Relaxed surfaces of Zr3AgN (Cmcm)

Miller indices refer to the conventional cell with roughly a = 3.4 Å, b = 11.8 Å, c = 8.9 Å. A slab's termination, or an adsorbate's site, needn't be the most stable one. Unless it was free, the lattice is the bulk crystal's, which may come from another functional.

A (010) slab (6 Ag, 6 N and 18 Zr atoms), relaxed in r2SCAN with the first 14 atoms held:
30
Lattice="3.3424 0 0 0 9.0622 0 0 0 31.0669" pbc="T T F"
Ag 1.671 2.266 11.871
Ag 0 6.797 11.858
Zr 1.671 4.96 13.348
Zr 1.671 8.633 13.348
Zr 0 2.266 14.249
N 0 0 14.788
N 0 4.531 14.788
Zr 0 6.797 15.328
Zr 1.671 0.429 16.229
Zr 1.671 4.102 16.229
Ag 0 2.266 17.719
Ag 1.671 6.797 17.706
Zr 0 4.96 19.196
Zr 0 8.633 19.196
Zr 0 5.056 7.561
Zr 0 8.537 7.561
Zr 1.671 2.266 8.324
N 1.671 4.551 8.913
N 1.671 9.042 8.913
Zr 1.671 6.797 9.519
Zr 0 0.458 10.332
Zr 0 4.073 10.332
Zr 1.671 2.266 20.013
N 1.671 0.029 20.646
N 1.671 4.502 20.646
Zr 1.671 6.797 21.162
Zr 0 0.527 22.029
Zr 0 4.004 22.029
Ag 0 6.797 23.489
Ag 1.671 2.266 23.881

A (010) slab (12 Ag, 12 N and 36 Zr atoms), relaxed in r2SCAN:
60
Lattice="3.3424 0 0 0 18.1245 0 0 0 32.5569" pbc="T T F"
Ag 0 15.816 7.161
Ag 1.671 11.385 7.587
Zr 1.671 5.026 9.031
Zr 1.671 8.593 9.025
Zr 1.671 17.52 9.047
Zr 1.671 14.165 9.071
Zr 0 2.221 9.8
Zr 0 11.367 9.906
N 0 4.518 10.383
N 0 9.041 10.383
N 0 13.649 10.45
N 0 18.091 10.416
Zr 0 6.778 10.978
Zr 0 15.878 11.122
Zr 1.671 0.478 11.828
Zr 1.671 4.058 11.803
Zr 1.671 9.482 11.829
Zr 1.671 13.161 11.881
Ag 1.671 6.791 13.342
Ag 0 2.276 13.394
Ag 0 11.309 13.373
Ag 1.671 15.863 13.43
Zr 0 4.957 14.82
Zr 0 8.634 14.835
Zr 0 14.001 14.843
Zr 0 17.72 14.826
Zr 1.671 2.269 15.767
Zr 1.671 11.324 15.755
N 1.671 0 16.278
N 1.671 4.542 16.262
N 1.671 9.062 16.278
N 1.671 13.583 16.295
Zr 1.671 6.8 16.802
Zr 1.671 15.856 16.79
Zr 0 0.405 17.731
Zr 0 4.123 17.714
Zr 0 9.49 17.722
Zr 0 13.168 17.737
Ag 1.671 2.262 19.127
Ag 0 6.816 19.184
Ag 1.671 11.334 19.214
Ag 0 15.849 19.163
Zr 1.671 4.963 20.676
Zr 1.671 8.642 20.728
Zr 1.671 17.646 20.729
Zr 1.671 14.066 20.754
Zr 0 2.247 21.435
Zr 0 11.346 21.579
N 0 0.034 22.141
N 0 4.475 22.107
N 0 9.084 22.174
N 0 13.606 22.174
Zr 0 6.757 22.651
Zr 0 15.903 22.756
Zr 1.671 0.605 23.509
Zr 1.671 3.96 23.486
Zr 1.671 9.532 23.532
Zr 1.671 13.098 23.526
Ag 1.671 6.74 24.97
Ag 0 2.309 25.396

A (130) slab (10 Ag, 10 N and 30 Zr atoms), relaxed in r2SCAN:
50
Lattice="7.7029 0 0 0 9.0622 0 0 0 26.4103" pbc="T T F"
Ag 2.229 6.797 7.521
Zr 7.661 4.934 7.961
Zr 5.135 6.797 7.951
Zr 7.661 8.659 7.961
N 5.595 0.015 8.136
N 5.595 4.516 8.136
Zr 3.458 0.443 8.493
Zr 3.458 4.088 8.493
Ag 1.189 2.266 8.553
Zr 5.969 2.266 8.675
Ag 0.109 6.797 10.01
Zr 3.008 6.797 10.264
Zr 5.579 4.965 10.439
Zr 5.579 8.629 10.439
N 3.355 0.006 10.665
N 3.355 4.525 10.665
Zr 1.149 0.446 10.933
Zr 1.149 4.085 10.933
Zr 3.78 2.266 10.982
Ag 6.656 2.266 11.416
Ag 5.538 6.797 12.653
Zr 3.326 4.941 12.838
Zr 0.756 6.797 12.842
Zr 3.326 8.653 12.838
N 1.177 0 13.205
N 1.177 4.531 13.205
Zr 6.729 0.41 13.573
Zr 1.597 2.266 13.568
Zr 6.729 4.121 13.573
Ag 4.518 2.266 13.758
Ag 3.4 6.797 14.994
Zr 6.276 6.797 15.429
Zr 1.204 4.977 15.477
Zr 1.204 8.616 15.477
N 6.701 4.538 15.745
N 6.701 9.056 15.745
Zr 4.477 0.433 15.972
Zr 4.477 4.098 15.972
Zr 7.048 2.266 16.147
Ag 2.244 2.266 16.401
Zr 4.086 6.797 17.736
Zr 6.598 4.975 17.918
Ag 1.164 6.797 17.857
Zr 6.598 8.619 17.918
N 4.461 4.546 18.274
N 4.461 9.048 18.274
Zr 2.395 0.403 18.449
Zr 2.395 4.128 18.449
Zr 4.921 2.266 18.459
Ag 0.124 2.266 18.889

A (001) slab (4 Ag, 4 N and 12 Zr atoms), relaxed in r2SCAN with the first 10 atoms held:
20
Lattice="3.3424 0 0 1.6712 5.848 0 0 0 31.2878" pbc="T T F"
Zr 3.342 0.539 12.031
Ag 1.671 2.917 12.031
Zr 3.342 4.408 13.868
N 0 0 14.297
Zr 1.671 1.44 14.726
Ag 3.342 2.93 16.562
Zr 1.671 5.309 16.562
Zr 1.671 1.44 18.399
N 0 0 18.828
Zr 3.342 4.408 19.257
Ag 3.342 2.922 7.436
Zr 1.671 5.441 7.665
Zr 1.671 1.479 9.334
N 3.342 0.025 9.825
Zr 3.342 4.413 10.186
Zr 3.342 0.577 21.062
Ag 1.671 3.001 21.147
Zr 3.342 4.516 22.987
N 3.342 0.118 23.415
Zr 1.671 1.528 23.686

A (011) slab (6 Ag, 6 N and 18 Zr atoms), relaxed in r2SCAN:
30
Lattice="3.3424 0 0 0 14.7959 0 0 0 25.085" pbc="T T F"
Zr 0 13.796 7.69
Zr 1.671 11.232 7.882
Zr 0 3.278 8.579
Ag 1.671 0.973 8.868
Ag 1.671 8.454 8.884
N 1.671 4.681 8.974
N 0 12.084 9.062
Zr 0 6.075 9.518
Zr 1.671 12.956 10.276
Zr 0 10.264 10.46
Zr 1.671 3.696 11.156
Zr 0 1.011 11.287
Zr 1.671 7.861 11.941
N 1.671 1.847 12.542
Ag 0 5.593 12.496
N 0 9.245 12.542
Ag 0 12.898 12.589
Zr 1.671 10.63 13.144
Zr 0 2.684 13.798
Zr 1.671 -0.001 13.929
Zr 0 8.227 14.625
Zr 1.671 5.535 14.809
Zr 0 12.416 15.567
N 0 6.407 16.023
N 1.671 13.809 16.111
Ag 1.671 2.722 16.217
Ag 1.671 10.037 16.201
Zr 0 0.417 16.506
Zr 1.671 7.259 17.203
Zr 0 4.695 17.395
